Relaxed surfaces of SnFe5 (Cmmm)

Miller indices refer to the conventional cell with roughly a = 8.9 Å, b = 4.2 Å, c = 4.2 Å. A slab's termination, or an adsorbate's site, needn't be the most stable one. Unless it was free, the lattice is the bulk crystal's, which may come from another functional.

A (100) slab (15 Fe and 3 Sn atoms, net moment 40.5 μB), relaxed in r2SCAN with the first 6 atoms held:
18
Lattice="4.2035 0 0 0 4.2376 0 0 0 26.0179" pbc="T T F"
Fe 2.102 0 11.583
Fe 0 2.119 11.576
Fe 0 0 12.864
Fe 2.102 2.119 12.87
Sn 2.102 0 14.442
Fe 0 2.119 14.442
Fe 0 0 7.16
Fe 2.102 2.119 7.206
Fe 2.102 0 8.391
Fe 0 2.119 8.398
Sn 0 0 10.01
Fe 2.102 2.119 10.024
Fe 0 0 15.998
Fe 2.102 2.119 16.017
Fe 2.102 0 17.327
Fe 0 2.119 17.328
Fe 2.102 2.119 18.621
Sn 0 0 19.011

A (001) slab (15 Fe and 3 Sn atoms, net moment 40.1 μB), relaxed in r2SCAN with the first 6 atoms held:
18
Lattice="4.2035 0 0 -2.1017 4.4364 0 0 0 24.8741" pbc="T T F"
Sn 0 0 11.378
Fe 2.102 1.577 11.378
Fe 0 2.859 11.378
Fe 2.102 0 13.496
Fe 0 1.571 13.496
Fe 2.102 2.865 13.496
Sn 0 0 6.891
Fe 2.102 1.578 7.304
Fe 0 2.858 7.304
Fe 0 1.526 9.245
Fe 2.102 2.911 9.245
Fe 2.102 0 9.274
Sn 0 0 15.595
Fe 2.102 1.58 15.647
Fe 0 2.856 15.647
Fe 2.102 0 17.607
Fe 0 1.542 17.779
Fe 2.102 2.894 17.779

A (111) slab (20 Fe and 4 Sn atoms, net moment 54.6 μB), relaxed in r2SCAN:
24
Lattice="4.9091 0 0 -1.7997 5.691 0 0 0 24.5926" pbc="T T F"
Fe 0.566 1.542 7.3
Fe -0.35 4.721 7.388
Sn 3.042 2.527 7.652
Fe 2.236 5.377 8.161
Fe 0.816 3.297 8.968
Fe 1.73 0.593 9.077
Fe 4.443 1.434 9.92
Fe -1.302 4.209 9.908
Fe 2.205 2.239 10.917
Sn 1.309 5.048 10.91
Fe 0.772 0.188 11.788
Fe -0.137 3.032 11.784
Fe 3.647 1.108 12.805
Fe 2.757 3.955 12.808
Sn 1.31 1.939 13.683
Fe 0.415 4.748 13.676
Fe 3.922 2.778 14.685
Fe 3.085 5.553 14.672
Fe 2.689 0.703 15.516
Fe 1.803 3.69 15.625
Fe 0.383 1.61 16.431
Sn -0.422 4.46 16.94
Fe 2.97 2.266 17.205
Fe 2.053 5.446 17.292

A (311) slab (25 Fe and 5 Sn atoms, net moment 68.5 μB), relaxed in r2SCAN:
30
Lattice="5.9688 0 0 -1.5284 6.3024 0 0 0 22.8229" pbc="T T F"
Sn 1.582 0.016 6.805
Fe 3.101 2.166 7.339
Fe 1.402 4.044 7.281
Fe 4.607 4.098 7.263
Fe 2.972 6.221 7.289
Fe -0.039 2.065 7.353
Fe 1.535 1.954 9.214
Fe 4.494 1.95 9.269
Fe -1.429 6.268 9.279
Fe 1.469 6.265 9.278
Fe 0.03 4.106 9.358
Sn 3.012 4.125 9.375
Fe 0.028 6.137 11.285
Fe 3.011 6.138 11.292
Sn 0.048 2.006 11.411
Fe 3.033 2.006 11.411
Fe 1.526 4.177 11.531
Fe 4.509 4.178 11.538
Sn 1.524 6.19 13.448
Fe -0.003 4.047 13.544
Fe 3.067 4.05 13.545
Fe -1.461 6.209 13.465
Fe 1.571 2.063 13.554
Fe 4.53 2.059 13.609
Fe 2.964 1.847 15.484
Fe 0.135 1.948 15.47
Fe 1.565 4.094 15.534
Fe 3.135 6.271 15.542
Fe -0.07 6.217 15.56
Sn 4.483 3.997 16.018

A (100) slab (60 Fe and 12 Sn atoms, net moment 162.8 μB), relaxed in r2SCAN:
72
Lattice="4.2035 0 0 0 16.9505 0 0 0 27.5892" pbc="T T F"
Sn 0 0.072 7.03
Sn 0 4.277 7.027
Fe 2.102 2.122 7.405
Fe 2.102 6.265 7.416
Fe 0 2.151 8.705
Fe 2.102 4.227 8.726
Fe 0 6.456 8.689
Fe 2.102 8.427 8.673
Fe 0 10.564 8.746
Fe 2.102 12.725 8.723
Fe 0 14.811 8.712
Fe 2.102 16.891 8.679
Fe 2.102 2.086 10.006
Fe 0 4.25 10.032
Fe 2.102 6.372 10.007
Fe 0 8.523 9.981
Fe 2.102 10.623 9.963
Fe 0 12.714 9.96
Fe 2.102 14.802 9.975
Fe 0 16.924 9.999
Fe 0 2.109 11.566
Sn 2.102 4.23 11.574
Fe 0 6.36 11.57
Sn 2.102 8.495 11.571
Fe 0 10.603 11.585
Sn 2.102 12.716 11.593
Fe 0 14.827 11.585
Sn 2.102 16.923 11.582
Fe 2.102 2.112 13.144
Fe 0 4.244 13.14
Fe 2.102 6.361 13.135
Fe 0 8.483 13.147
Fe 2.102 10.596 13.151
Fe 0 12.711 13.167
Fe 2.102 14.827 13.159
Fe 0 16.942 13.156
Fe 2.102 0.008 14.442
Fe 0 2.121 14.438
Fe 2.102 4.235 14.422
Fe 0 6.352 14.43
Fe 2.102 8.467 14.433
Fe 0 10.587 14.445
Fe 2.102 12.719 14.449
Fe 0 14.836 14.454
Sn 0 0.019 16.019
Fe 2.102 2.128 16.004
Sn 0 4.241 15.996
Fe 2.102 6.352 16.005
Sn 0 8.448 16.007
Fe 2.102 10.584 16.023
Sn 0 12.705 16.015
Fe 2.102 14.836 16.02
Fe 2.102 0.048 17.608
Fe 0 2.148 17.626
Fe 2.102 4.238 17.629
Fe 0 6.327 17.615
Fe 2.102 8.448 17.59
Fe 0 10.561 17.583
Fe 2.102 12.725 17.557
Fe 0 14.847 17.582
Fe 2.102 2.089 18.843
Fe 0 4.25 18.866
Fe 2.102 6.336 18.878
Fe 0 8.416 18.91
Fe 2.102 10.626 18.884
Fe 0 12.703 18.864
Fe 2.102 14.932 18.9
Fe 0 16.903 18.916
Fe 0 10.598 20.184
Fe 0 14.74 20.174
Sn 2.102 8.547 20.559
Sn 2.102 12.752 20.562
